Relaxed point defects in Ag2MgGeTe4 (I-4)

Each is one defect in a periodic cell, named by the atoms that it adds and removes. Nearby atoms may have rearranged, and its site needn't be the most stable one. Unless it was free, the lattice is the bulk crystal's, which may come from another functional.

One Te vacancy (Ag12Ge6Mg6Te23, charge +2), relaxed in r2SCAN:
47
Lattice="3.204 -9.612 -6.2248 3.204 9.612 -6.2248 9.612 -3.204 6.2248" pbc="T T T"
Ag 6.458 -3.254 -9.347
Te 4.715 -1.554 -7.903
Te 11.189 -1.531 -7.857
Te 8.128 -4.861 -7.798
Te 4.613 4.938 -7.803
Mg 6.451 -6.481 -6.307
Ag 9.645 -3.155 -6.265
Ag 3.275 -3.225 -6.192
Ag 3.237 9.559 -6.224
Mg 5.85 -0.361 -5.73
Te 8.107 -8.142 -4.749
Te 4.975 -4.784 -4.655
Te 11.273 -4.649 -4.625
Te 7.95 -1.716 -4.62
Te 14.376 -1.745 -4.613
Te 11.276 1.643 -4.586
Te 4.756 1.821 -4.58
Te 7.821 4.767 -4.637
Te 4.906 8.097 -4.609
Ag 2.785 -5.95 -3.549
Ge 6.703 -9.765 -3.359
Ag 9.718 -6.472 -3.188
Ag 9.612 6.324 -3.167
Ge 6.459 -3.272 -3.105
Ge 12.776 -3.165 -3.078
Ag 3.167 -0.009 -3.145
Ag 9.56 -0.005 -3.098
Ge 6.391 3.22 -3.081
Ge 12.755 3.243 -3.109
Te 7.994 -4.827 -1.67
Te 4.942 -1.69 -1.675
Te 11.34 -8.077 -1.587
Te 11.257 -1.671 -1.587
Te 1.479 1.647 -1.602
Te 7.944 1.726 -1.608
Te 11.26 4.754 -1.576
Mg 3.201 -3.163 -0.109
Ag 6.571 -0.101 -0.12
Mg 9.681 -9.604 0.014
Mg 9.605 -3.247 0.002
Ag 12.708 0.04 -0.041
Mg 9.599 3.23 0.067
Ag 6.747 -5.954 0.414
Te 11.141 -4.939 1.595
Te 8.08 -1.548 1.63
Te 11.118 1.519 1.634
Ge 9.606 -0.009 3.128

One Te vacancy (Ag12Ge6Mg6Te23, charge -2), loosely relaxed in r2SCAN:
47
Lattice="3.204 -9.612 -6.2248 3.204 9.612 -6.2248 9.612 -3.204 6.2248" pbc="T T T"
Ag 6.595 -3.294 -9.544
Ge 9.392 0.306 -9.067
Te 5.09 -1.314 -8.068
Te 11.101 -1.483 -7.934
Te 8.139 -4.888 -7.814
Te 4.568 5.012 -7.759
Ag 3.647 -3.213 -6.588
Ag 9.61 -3.078 -6.254
Mg 12.744 -0.059 -6.27
Mg 6.553 -6.521 -6.207
Ag 3.275 9.551 -6.171
Mg 4.96 -0.958 -5.283
Te 4.989 1.822 -4.765
Te 7.657 -1.732 -4.748
Te 14.369 -1.676 -4.667
Te 7.988 -8.234 -4.624
Te 4.926 -4.844 -4.637
Te 11.169 -4.653 -4.564
Te 11.178 1.491 -4.638
Te 7.903 4.804 -4.586
Te 5.043 8.165 -4.608
Ag 2.729 -5.95 -3.421
Ag 9.361 -0.104 -3.288
Ag 9.667 -6.576 -3.153
Ag 3.359 0.218 -3.16
Ge 6.474 -3.342 -3.067
Ge 12.833 -3.177 -3.135
Ge 6.443 3.207 -3.103
Ag 9.65 6.415 -3.036
Te 11.261 -1.593 -1.748
Te 11.401 -8.127 -1.555
Te 8.067 -4.807 -1.562
Te 4.952 -1.733 -1.638
Te 1.552 1.643 -1.579
Te 7.926 1.654 -1.614
Te 11.19 4.763 -1.45
Mg 3.158 -3.18 -0.034
Mg 9.897 -3.231 -0.016
Ag 6.499 -0.124 0.02
Ag 12.706 0.001 -0.033
Mg 9.487 3.283 0.049
Ag 6.719 -6.067 0.405
Te 11.676 -4.801 1.371
Te 8.212 -1.638 1.592
Te 11.088 1.547 1.585
Ge 9.538 -6.234 2.966
Ge 9.663 -0.038 3.107

One Te vacancy (Ag12Ge6Mg6Te23, charge +1, atomic moments summing to 0.6 μB), relaxed in r2SCAN:
47
Lattice="3.204 -9.612 -6.2248 3.204 9.612 -6.2248 9.612 -3.204 6.2248" pbc="T T T"
Ag 6.502 -3.222 -9.4
Te 4.73 -1.557 -7.911
Te 11.167 -1.511 -7.9
Te 8.132 -4.858 -7.807
Te 4.651 4.933 -7.804
Mg 6.513 -6.508 -6.276
Ag 9.684 -3.147 -6.285
Ag 3.279 -3.234 -6.223
Ag 3.261 9.519 -6.218
Mg 5.831 -0.379 -5.711
Te 8.046 -8.196 -4.719
Te 4.978 -4.79 -4.674
Te 7.827 4.754 -4.654
Te 11.269 -4.671 -4.614
Te 14.394 -1.76 -4.617
Te 7.949 -1.732 -4.633
Te 11.311 1.627 -4.619
Te 4.757 1.824 -4.585
Te 4.953 8.123 -4.589
Ag 2.815 -5.985 -3.537
Ag 9.68 -6.524 -3.226
Ag 9.591 6.357 -3.174
Ge 6.415 -9.475 -3.061
Ge 6.449 -3.275 -3.106
Ge 12.786 -3.177 -3.092
Ag 3.174 -0.006 -3.132
Ag 9.583 -0.01 -3.127
Ge 6.402 3.22 -3.079
Ge 12.773 3.22 -3.114
Te 7.999 -4.829 -1.677
Te 4.945 -1.692 -1.661
Te 11.329 -8.098 -1.591
Te 11.263 -1.68 -1.591
Te 1.487 1.656 -1.583
Te 7.957 1.71 -1.627
Te 11.272 4.754 -1.621
Mg 3.177 -3.121 -0.062
Ag 6.55 -0.082 -0.095
Mg 9.663 -9.683 -0.029
Mg 9.612 -3.26 0.002
Ag 12.699 0.061 -0.045
Mg 9.604 3.246 0.033
Ag 6.747 -5.98 0.397
Te 11.158 -4.949 1.592
Te 8.1 -1.547 1.617
Te 11.116 1.544 1.634
Ge 9.621 -0.009 3.125

One Mg vacancy (Ag12Ge6Mg5Te24, charge -2), relaxed in r2SCAN:
47
Lattice="3.204 -9.612 -6.2248 3.204 9.612 -6.2248 9.612 -3.204 6.2248" pbc="T T T"
Ge 9.581 0.061 -9.278
Ag 6.27 -3.06 -9.176
Ag 6.529 3.064 -9.182
Te 8.115 -4.82 -7.81
Te 11.136 -1.518 -7.828
Te 4.692 4.847 -7.802
Te 4.818 -1.235 -7.617
Te 7.984 1.242 -7.636
Ag 3.365 -3.166 -6.324
Ag 9.486 3.115 -6.334
Ag 3.237 -9.6 -6.205
Mg 6.42 -6.366 -6.224
Mg 12.817 -0.003 -6.198
Ag 9.55 -3.075 -6.089
Ag 3.221 3.092 -6.128
Te 7.633 -1.612 -4.806
Te 5.126 1.597 -4.837
Te 7.943 -8.098 -4.628
Te 4.845 -4.775 -4.554
Te 11.29 -4.701 -4.641
Te 14.344 -1.692 -4.583
Te 11.254 1.71 -4.638
Te 7.936 4.712 -4.625
Te 4.896 8.089 -4.581
Ag 9.468 -0.135 -3.294
Ag 3.336 0.121 -3.293
Ge 6.452 -3.199 -3.158
Ge 6.307 3.203 -3.18
Ag 9.616 -6.388 -3.118
Ge 12.84 -3.25 -3.049
Te 11.249 -1.648 -1.669
Te 7.902 1.697 -1.682
Te 11.344 -8.083 -1.583
Te 7.894 -4.749 -1.574
Te 4.885 -1.696 -1.643
Te 1.567 1.663 -1.649
Te 11.32 4.732 -1.598
Mg 3.205 -3.202 0
Mg 9.658 -3.23 -0.014
Ag 6.413 0.001 -0.047
Mg 9.588 3.185 -0.024
Te 11.199 -4.937 1.582
Te 8.111 -1.508 1.581
Te 11.175 1.549 1.633
Ge 9.627 -6.422 3.107
Ag 6.402 -3.195 3.098
Ge 9.636 0.008 3.11

One Mg vacancy (Ag12Ge6Mg5Te24, charge -1, atomic moments summing to 0.7 μB), relaxed in r2SCAN:
47
Lattice="3.204 -9.612 -6.2248 3.204 9.612 -6.2248 9.612 -3.204 6.2248" pbc="T T T"
Ge 9.573 0.064 -9.302
Ag 6.27 -3.054 -9.167
Ag 6.52 3.071 -9.178
Te 8.108 -4.835 -7.83
Te 11.12 -1.512 -7.834
Te 4.691 4.844 -7.805
Te 4.799 -1.233 -7.624
Te 7.984 1.244 -7.641
Ag 3.37 -3.171 -6.315
Ag 9.494 3.116 -6.341
Ag 3.243 -9.597 -6.198
Mg 6.422 -6.379 -6.233
Mg 12.822 -0.001 -6.213
Ag 9.565 -3.096 -6.128
Ag 3.199 3.107 -6.143
Te 7.701 -1.59 -4.766
Te 5.098 1.571 -4.827
Te 7.946 -8.093 -4.623
Te 4.845 -4.78 -4.563
Te 11.271 -4.711 -4.635
Te 14.352 -1.688 -4.583
Te 11.255 1.72 -4.645
Te 7.941 4.706 -4.628
Te 4.885 8.084 -4.58
Ag 9.508 -0.093 -3.253
Ag 3.318 0.107 -3.267
Ge 6.422 -3.19 -3.158
Ge 6.334 3.192 -3.18
Ag 9.619 -6.4 -3.098
Ge 12.841 -3.249 -3.076
Te 11.263 -1.659 -1.66
Te 7.902 1.685 -1.665
Te 11.354 -8.083 -1.583
Te 7.886 -4.747 -1.589
Te 4.884 -1.677 -1.636
Te 1.56 1.658 -1.646
Te 11.325 4.745 -1.599
Mg 3.2 -3.203 -0.007
Mg 9.643 -3.235 -0.017
Ag 6.411 0.003 -0.031
Mg 9.599 3.192 -0.035
Te 11.2 -4.939 1.576
Te 8.101 -1.512 1.583
Te 11.181 1.552 1.643
Ge 9.627 -6.411 3.102
Ag 6.398 -3.196 3.103
Ge 9.633 -0.001 3.107

One Ge vacancy (Ag12Ge5Mg6Te24, charge -4), relaxed in r2SCAN:
47
Lattice="3.204 -9.612 -6.2248 3.204 9.612 -6.2248 9.612 -3.204 6.2248" pbc="T T T"
Ag 6.529 -3.247 -9.187
Ag 6.351 3.179 -9.187
Te 8.16 -4.986 -7.891
Te 4.729 -1.54 -7.878
Te 11.073 -1.515 -7.818
Te 8.114 1.527 -7.717
Te 4.685 4.899 -7.7
Mg 6.473 -6.207 -6.261
Ag 9.392 -3.222 -6.274
Ag 3.209 -3.208 -6.233
Mg 12.792 -0.008 -6.225
Ag 3.22 2.994 -6.187
Mg 6.216 0.08 -6.134
Te 11.314 -4.708 -4.819
Te 7.932 -8.148 -4.735
Te 14.356 -1.702 -4.62
Te 7.888 -1.63 -4.605
Te 11.287 1.703 -4.635
Te 4.912 8.083 -4.633
Te 4.82 -4.734 -4.535
Te 4.995 1.813 -4.533
Te 7.833 4.622 -4.523
Ag 9.641 -6.405 -3.305
Ag 3.28 0.104 -3.306
Ge 12.779 -3.268 -3.165
Ag 9.488 6.322 -3.214
Ge 6.384 -9.559 -3.117
Ge 6.389 -3.153 -3.108
Ge 12.832 3.189 -3.085
Ag 9.506 0.125 -2.978
Te 7.97 -4.73 -1.695
Te 11.267 -1.69 -1.708
Te 11.275 -8.08 -1.638
Te 4.898 -1.626 -1.605
Te 1.548 1.713 -1.561
Te 7.828 1.777 -1.646
Te 11.273 4.673 -1.584
Mg 9.601 2.948 -0.064
Ag 6.376 -6.212 0.049
Mg 9.616 -3.188 -0.028
Ag 0.021 -0.038 -0.036
Ag 6.637 -0.029 -0.027
Mg 3.405 -3.262 0.096
Te 11.151 -4.865 1.613
Te 11.226 1.484 1.648
Te 8.098 -1.605 1.706
Ge 9.659 -0.009 3.112

One Ge vacancy (Ag12Ge5Mg6Te24, charge -3, atomic moments summing to 0.6 μB), relaxed in r2SCAN:
47
Lattice="3.204 -9.612 -6.2248 3.204 9.612 -6.2248 9.612 -3.204 6.2248" pbc="T T T"
Ag 6.524 -3.272 -9.259
Ge 9.58 0.037 -9.325
Ag 6.367 3.196 -9.198
Te 8.187 -4.971 -7.851
Te 4.729 -1.561 -7.893
Te 11.093 -1.52 -7.829
Te 8.122 1.54 -7.718
Te 4.69 4.897 -7.7
Ag 9.434 -3.185 -6.256
Mg 6.479 -6.283 -6.25
Ag 3.206 -3.21 -6.227
Mg 12.788 0.001 -6.224
Mg 6.199 0.099 -6.172
Ag 3.239 3.004 -6.17
Te 11.299 -4.688 -4.772
Te 7.934 -8.168 -4.702
Te 4.839 -4.742 -4.567
Te 14.364 -1.689 -4.618
Te 7.867 -1.621 -4.629
Te 11.269 1.721 -4.634
Te 4.922 8.067 -4.637
Te 4.994 1.793 -4.503
Te 7.823 4.61 -4.473
Ag 9.636 -6.415 -3.279
Ag 3.276 0.08 -3.288
Ge 12.792 -3.244 -3.161
Ag 9.508 6.335 -3.233
Ge 6.389 -3.168 -3.118
Ge 12.831 3.188 -3.082
Ag 9.502 0.11 -3.037
Te 7.962 -4.735 -1.694
Te 11.271 -1.677 -1.684
Te 11.282 -8.079 -1.635
Te 4.893 -1.646 -1.616
Te 1.543 1.696 -1.579
Te 7.803 1.769 -1.628
Te 11.282 4.703 -1.598
Mg 9.586 3.043 -0.064
Mg 9.615 -3.207 -0.029
Ag 0.027 -0.037 -0.015
Ag 6.59 -0.041 -0.029
Ag 6.364 -6.184 0.063
Mg 3.421 -3.288 0.097
Te 11.15 -4.879 1.617
Te 11.209 1.482 1.613
Te 8.102 -1.583 1.674
Ge 9.653 -0.006 3.111

One interstitial Te atom (Ag12Ge6Mg6Te25, charge -2), relaxed in r2SCAN:
49
Lattice="3.204 -9.612 -6.2248 3.204 9.612 -6.2248 9.612 -3.204 6.2248" pbc="T T T"
Ge 9.596 -0.004 -9.343
Ag 5.942 -3.661 -8.828
Te 4.925 4.958 -8.377
Te 8.059 1.545 -7.858
Te 8.128 -4.985 -7.703
Te 4.638 -1.48 -7.724
Te 11.015 -1.489 -7.687
Ag 3.697 3.174 -6.678
Mg 6.096 6.384 -6.272
Mg 6.473 -6.614 -6.16
Mg 6.419 0.013 -6.198
Ag 3.224 9.305 -6.182
Ag 9.582 -3.262 -6.099
Mg 12.801 0.012 -6.149
Te 4.934 -4.661 -4.833
Te 11.378 -4.826 -4.655
Te 14.325 -1.826 -4.721
Te 7.758 4.711 -4.73
Te 7.919 -1.677 -4.551
Te 4.807 1.677 -4.645
Te 11.16 1.694 -4.647
Te 8.039 -8.146 -4.522
Te 4.781 7.951 -4.358
Ag 3.408 -6.577 -3.496
Ag 9.661 -6.348 -3.074
Ge 6.288 -3.191 -3.128
Ge 12.784 -3.221 -3.117
Ag 3.001 0.156 -3.109
Ge 6.356 3.182 -3.132
Ag 9.235 6.386 -3.068
Ag 9.568 0.047 -2.99
Ge 13.636 -8.703 -2.462
Te 11.171 4.84 -1.794
Te 7.849 -4.715 -1.683
Te 4.634 -1.714 -1.717
Te 11.33 -1.666 -1.561
Te 11.193 -8.054 -1.487
Te 7.843 1.735 -1.54
Te 1.401 1.66 -1.403
Ag 6.202 -0.113 -0.166
Ag 6.347 -6.355 -0.038
Mg 9.35 -3.044 -0.035
Mg 9.82 3.112 -0.01
Ag 12.611 -6.306 0.095
Te 12.256 2.246 0.941
Te 9.943 0.244 1.218
Te 10.952 -4.702 1.536
Te 7.708 -1.616 1.572
Ge 9.502 -6.319 2.98

One interstitial Te atom (Ag12Ge6Mg6Te25, charge -1, atomic moments summing to 0.6 μB), loosely relaxed in r2SCAN:
49
Lattice="3.204 -9.612 -6.2248 3.204 9.612 -6.2248 9.612 -3.204 6.2248" pbc="T T T"
Ge 9.617 -0.022 -9.311
Ag 5.982 -3.642 -8.921
Te 4.93 4.964 -8.329
Te 8.073 1.535 -7.854
Te 8.108 -4.988 -7.711
Te 4.627 -1.511 -7.732
Te 11.046 -1.516 -7.685
Ag 3.639 3.178 -6.68
Mg 6.169 6.417 -6.267
Mg 6.402 0.008 -6.224
Mg 6.488 -6.626 -6.128
Ag 9.571 -3.254 -6.122
Mg 12.798 0.011 -6.138
Ag 3.255 9.349 -6.134
Te 4.92 -4.667 -4.825
Te 14.326 -1.81 -4.697
Te 4.784 1.697 -4.672
Te 7.785 4.709 -4.707
Te 11.341 -4.805 -4.642
Te 7.907 -1.677 -4.58
Te 11.174 1.712 -4.649
Te 8.065 -8.167 -4.489
Te 4.812 7.954 -4.348
Ag 3.397 -6.563 -3.452
Ge 6.295 -3.194 -3.152
Ge 6.33 3.191 -3.15
Ge 12.8 -3.238 -3.125
Ag 9.578 0.033 -3.058
Ag 3.022 0.183 -3.102
Ag 9.305 6.356 -3.052
Ag 9.68 -6.354 -3.05
Ge 13.642 -8.681 -2.415
Te 7.831 -4.731 -1.698
Te 4.667 -1.697 -1.729
Te 11.212 4.824 -1.719
Te 11.323 -1.678 -1.617
Te 7.813 1.679 -1.609
Te 11.204 -8.052 -1.461
Te 1.417 1.673 -1.398
Mg 9.365 -3.07 -0.086
Ag 6.194 -0.099 -0.147
Mg 9.666 3.118 -0.054
Ag 6.343 -6.358 -0.037
Ag 12.592 -6.292 0.122
Te 12.158 2.245 0.856
Te 9.904 0.259 1.261
Te 10.953 -4.675 1.566
Te 7.717 -1.645 1.577
Ge 9.521 -6.324 2.989

One interstitial Ag atom (Ag13Ge6Mg6Te24, charge +1), relaxed in r2SCAN:
49
Lattice="3.204 -9.612 -6.2248 3.204 9.612 -6.2248 9.612 -3.204 6.2248" pbc="T T T"
Ag 6.402 -0.041 -12.399
Ag 6.235 -3.071 -9.405
Ge 9.556 -0.078 -9.232
Te 8.041 -4.898 -7.926
Te 11.099 -1.582 -7.757
Te 8.089 1.533 -7.807
Te 4.721 4.917 -7.817
Te 4.688 -1.506 -7.719
Mg 6.3 -6.408 -6.235
Ag 9.623 -3.389 -6.188
Mg 6.463 -0.014 -6.18
Mg 12.81 -0.014 -6.189
Ag 3.262 3.226 -6.211
Ag 9.626 -6.414 -6.107
Te 7.979 4.751 -4.687
Te 7.794 -8.135 -4.61
Te 4.861 -4.679 -4.612
Te 11.446 -4.722 -4.571
Te 7.98 -1.761 -4.637
Te 14.374 -1.683 -4.581
Te 4.88 1.659 -4.631
Te 11.287 1.705 -4.613
Te 4.878 8.06 -4.595
Ag 9.594 -6.419 -3.229
Ag 9.742 -0.142 -3.22
Ge 6.427 3.228 -3.243
Ag 3.21 -6.369 -3.105
Ge 6.412 -3.196 -3.101
Ag 3.176 -0.002 -3.102
Ge 12.877 -3.124 -2.996
Te 8.011 1.708 -1.727
Te 11.248 -8.087 -1.618
Te 7.941 -4.736 -1.639
Te 4.95 -1.617 -1.604
Te 1.446 1.651 -1.603
Te 11.307 4.771 -1.633
Te 11.313 -1.671 -1.509
Ag 6.446 -6.41 -0.032
Ag 12.743 -6.443 0.011
Mg 3.237 -3.153 -0.038
Mg 9.563 -3.214 0.04
Ag 6.427 0.169 -0.024
Mg 9.737 3.195 -0.003
Te 11.125 -4.891 1.615
Te 8.029 -1.452 1.568
Te 11.158 1.46 1.635
Ge 9.61 -6.393 3.124
Ag 6.394 -3.158 3.086
Ge 9.564 -0.006 3.127

One interstitial Mg atom (Ag12Ge6Mg7Te24, charge +2), relaxed in r2SCAN:
49
Lattice="3.204 -9.612 -6.2248 3.204 9.612 -6.2248 9.612 -3.204 6.2248" pbc="T T T"
Ag 6.416 -0.018 -12.415
Ag 6.392 -3.185 -9.343
Ge 9.595 -0.01 -9.299
Te 8.044 -4.893 -7.824
Te 11.156 -1.539 -7.845
Te 4.739 -1.368 -7.779
Te 8.072 1.538 -7.849
Te 4.738 4.932 -7.836
Ag 3.228 -3.218 -6.252
Ag 9.548 -3.178 -6.331
Ag 3.33 3.171 -6.313
Mg 6.431 -6.455 -6.182
Mg 12.668 -0.014 -6.1
Mg 6.56 0.082 -6.05
Te 7.946 -8.149 -4.585
Te 4.912 -4.708 -4.648
Te 11.368 -4.669 -4.624
Te 8.012 -1.733 -4.577
Te 14.4 -1.616 -4.643
Te 4.841 1.686 -4.592
Te 11.231 1.763 -4.598
Te 7.919 4.701 -4.625
Te 4.881 8.099 -4.605
Ag 9.623 -6.413 -3.127
Ag 3.216 -6.326 -3.125
Ge 6.422 -3.212 -3.109
Ge 12.835 -2.996 -3.098
Ag 3.206 -0.064 -3.118
Ag 9.569 0.082 -3.102
Ge 6.362 3.238 -3.124
Mg 12.847 -6.402 -3
Te 11.309 -8.221 -1.584
Te 7.915 -4.762 -1.621
Te 4.919 -1.692 -1.614
Te 11.246 -1.6 -1.587
Te 1.552 1.599 -1.578
Te 7.822 1.686 -1.602
Te 11.353 4.778 -1.64
Mg 9.626 3.207 -0.203
Ag 6.362 -6.4 -0.039
Mg 9.616 -3.257 -0.026
Mg 3.226 -3.18 0.018
Ag 6.375 -0.027 0.011
Te 8.058 -1.571 1.547
Te 11.163 -4.917 1.571
Te 11.096 1.47 1.586
Ge 9.632 -6.394 3.097
Ag 6.395 -3.237 3.069
Ge 9.618 -0.2 3.105

One interstitial Mg atom (Ag12Ge6Mg7Te24, charge +1, atomic moments summing to 0.6 μB), relaxed in r2SCAN:
49
Lattice="3.204 -9.612 -6.2248 3.204 9.612 -6.2248 9.612 -3.204 6.2248" pbc="T T T"
Ag 6.378 -3.161 -9.307
Ge 9.584 -0.017 -9.307
Te 8.03 -4.905 -7.849
Te 11.141 -1.523 -7.825
Te 8.067 1.529 -7.845
Te 4.74 4.94 -7.842
Te 4.795 -1.41 -7.725
Ag 9.528 -3.192 -6.349
Ag 3.327 3.226 -6.264
Mg 6.423 -6.457 -6.195
Ag 3.257 -3.234 -6.243
Mg 6.573 0.03 -6.058
Mg 12.701 0.011 -6.111
Te 11.306 -4.748 -4.704
Te 14.436 -1.561 -4.7
Te 7.93 -8.157 -4.595
Te 4.928 -4.726 -4.621
Te 8.051 -1.739 -4.556
Te 4.869 1.683 -4.625
Te 11.227 1.765 -4.602
Te 7.914 4.701 -4.618
Te 4.867 8.093 -4.613
Ag 9.63 -6.426 -3.168
Ag 3.236 -0.096 -3.181
Ag 3.21 -6.333 -3.131
Ge 6.45 -3.224 -3.11
Ge 12.81 -2.963 -3.096
Ag 9.592 0.085 -3.079
Ge 6.361 3.219 -3.12
Ag 9.574 6.342 -3.091
Mg 12.838 -6.325 -3.006
Te 11.317 -8.195 -1.594
Te 7.94 -4.77 -1.616
Te 4.925 -1.705 -1.625
Te 1.599 1.598 -1.639
Te 7.813 1.65 -1.622
Te 11.349 4.755 -1.596
Te 11.202 -1.51 -1.493
Mg 9.583 3.175 -0.189
Ag 6.356 -6.393 -0.045
Mg 3.224 -3.178 0.016
Mg 9.603 -3.206 -0.021
Ag 6.378 -0.051 0.024
Ag 0.043 0.019 -0.002
Te 11.146 -4.926 1.542
Te 8.019 -1.596 1.601
Te 11.08 1.498 1.611
Ge 9.619 -6.385 3.098
Ge 9.612 -0.19 3.104

One interstitial Ge atom (Ag12Ge7Mg6Te24, charge +2), loosely relaxed in r2SCAN:
49
Lattice="3.204 -9.612 -6.2248 3.204 9.612 -6.2248 9.612 -3.204 6.2248" pbc="T T T"
Ag 6.415 -3.177 -9.335
Ge 9.47 0.147 -9.24
Te 11.078 -1.471 -7.895
Te 8.093 -4.843 -7.804
Te 4.709 -1.522 -7.844
Te 4.661 4.85 -7.83
Te 7.989 1.643 -7.745
Ag 3.209 -9.587 -6.206
Mg 6.407 -6.391 -6.239
Ag 3.236 -3.17 -6.197
Ag 9.623 -3.166 -6.239
Mg 6.348 -0.005 -6.192
Mg 12.826 0.001 -6.198
Te 7.931 -8.086 -4.558
Te 4.894 -4.71 -4.613
Te 11.276 -4.658 -4.624
Te 7.961 -1.66 -4.638
Te 14.344 -1.696 -4.618
Te 4.87 1.727 -4.587
Te 11.27 1.698 -4.627
Te 7.877 4.716 -4.642
Te 4.885 8.156 -4.586
Ge 6.477 -3.222 -3.155
Ag 3.164 -6.361 -3.146
Ag 9.675 -6.376 -3.106
Ge 12.814 -3.182 -3.099
Ag 3.201 0.039 -3.104
Ag 9.62 -0.002 -3.121
Ge 6.368 3.217 -3.052
Te 7.926 -4.755 -1.619
Te 4.961 -1.663 -1.62
Te 11.309 -1.655 -1.597
Te 1.498 1.686 -1.585
Te 7.986 1.74 -1.614
Te 11.294 -8.043 -1.542
Te 11.365 4.679 -1.54
Mg 9.685 -3.29 -0.067
Mg 3.119 -3.193 -0.089
Ag 6.432 -6.381 0.023
Ag 12.788 -0.011 0.043
Ag 6.537 0.069 -0.043
Mg 9.614 3.233 0.083
Te 11.17 -4.896 1.644
Ge 5.136 -1.641 1.594
Te 8.164 -1.517 1.605
Te 11.135 1.503 1.643
Ag 6.624 -3.448 2.974
Ge 9.612 -6.425 3.097
Ge 9.628 0.081 3.215

One interstitial Ge atom (Ag12Ge7Mg6Te24, charge +1, atomic moments summing to 0.6 μB), loosely relaxed in r2SCAN:
49
Lattice="3.204 -9.612 -6.2248 3.204 9.612 -6.2248 9.612 -3.204 6.2248" pbc="T T T"
Ag 6.426 -3.124 -9.291
Ge 9.491 0.123 -9.308
Te 11.12 -1.491 -7.988
Te 4.72 4.832 -7.865
Te 8.108 -4.83 -7.785
Te 4.696 -1.484 -7.812
Te 8.015 1.623 -7.793
Ag 9.67 -3.124 -6.266
Mg 6.295 6.454 -6.283
Mg 6.436 -6.362 -6.187
Mg 6.372 0.024 -6.194
Ag 3.185 3.215 -6.189
Ag 3.204 -3.092 -6.147
Te 7.79 4.616 -4.68
Te 4.896 -4.658 -4.631
Te 11.272 -4.651 -4.62
Te 7.976 -1.651 -4.649
Te 14.297 -1.674 -4.638
Te 4.826 1.684 -4.576
Te 11.27 1.692 -4.63
Te 4.83 8.165 -4.607
Te 7.947 -8.037 -4.543
Ag 9.864 5.865 -3.36
Ag 3.192 -6.384 -3.218
Ag 9.715 -6.38 -3.075
Ge 6.468 -3.192 -3.148
Ge 12.799 -3.166 -3.087
Ag 9.628 0.002 -3.107
Ag 3.152 0.055 -3.057
Ge 12.836 3.159 -3.122
Ge 6.316 3.168 -3.033
Te 7.926 -4.743 -1.637
Te 4.932 -1.668 -1.627
Te 11.288 -1.659 -1.559
Te 7.954 1.712 -1.594
Te 11.349 -8.019 -1.513
Te 1.547 1.727 -1.511
Te 11.395 4.634 -1.516
Ag 12.798 -12.747 0.004
Mg 9.612 -9.587 -0.038
Ag 6.442 -6.388 -0.006
Mg 9.578 -3.23 -0.024
Ag 6.476 0.087 0.002
Mg 9.605 3.223 0.088
Ge 5.277 -1.841 1.559
Te 11.23 1.621 1.629
Te 11.104 -4.842 1.662
Te 8.051 -1.567 1.698
Ge 9.705 0.118 3.183

Te in place of one Ag atom (Ag11Ge6Mg6Te25, charge +3), relaxed in r2SCAN:
48
Lattice="3.204 -9.612 -6.2248 3.204 9.612 -6.2248 9.612 -3.204 6.2248" pbc="T T T"
Ag 6.411 -3.233 -9.346
Te 6.394 3.223 -9.318
Te 11.123 -1.561 -7.87
Te 8.105 -4.865 -7.824
Te 4.719 -1.575 -7.812
Te 8.241 1.395 -7.785
Te 4.544 5.003 -7.809
Mg 6.448 -6.448 -6.256
Ag 9.647 -3.219 -6.244
Mg 6.333 -0.027 -6.16
Te 7.969 -1.719 -4.654
Te 11.267 1.666 -4.675
Te 7.978 -8.094 -4.632
Te 11.274 -4.731 -4.639
Te 4.997 -4.568 -4.638
Te 14.241 -1.856 -4.639
Te 4.852 1.71 -4.615
Te 7.923 4.676 -4.601
Te 4.851 8.07 -4.644
Ge 6.487 -9.693 -3.234
Ag 9.613 -6.406 -3.097
Ag 3.191 0.045 -3.101
Ag 9.582 0.019 -3.14
Ge 6.384 3.188 -3.086
Ge 12.707 -3.309 -2.991
Ge 6.5 -3.103 -2.987
Te 11.33 -8.071 -1.621
Te 7.96 -4.718 -1.577
Te 11.258 -1.657 -1.611
Te 4.896 -1.624 -1.589
Te 7.903 1.65 -1.614
Te 1.503 1.691 -1.586
Te 11.286 4.73 -1.628
Mg 9.622 -9.585 -0.075
Ag 0.031 -0.032 -0.054
Ag 6.419 -6.358 -0.003
Ag 12.759 -6.41 0.008
Mg 3.275 -3.186 0.027
Ag 6.441 -0.009 0.027
Ag 12.781 -0.044 0.004
Mg 9.599 3.159 -0.005
Mg 9.613 -3.172 0.053
Te 11.171 -4.866 1.613
Te 8.089 -1.486 1.647
Te 11.157 1.513 1.601
Ge 9.511 -6.317 2.975
Ag 6.41 -3.216 3.045
Ge 9.638 0.016 3.121
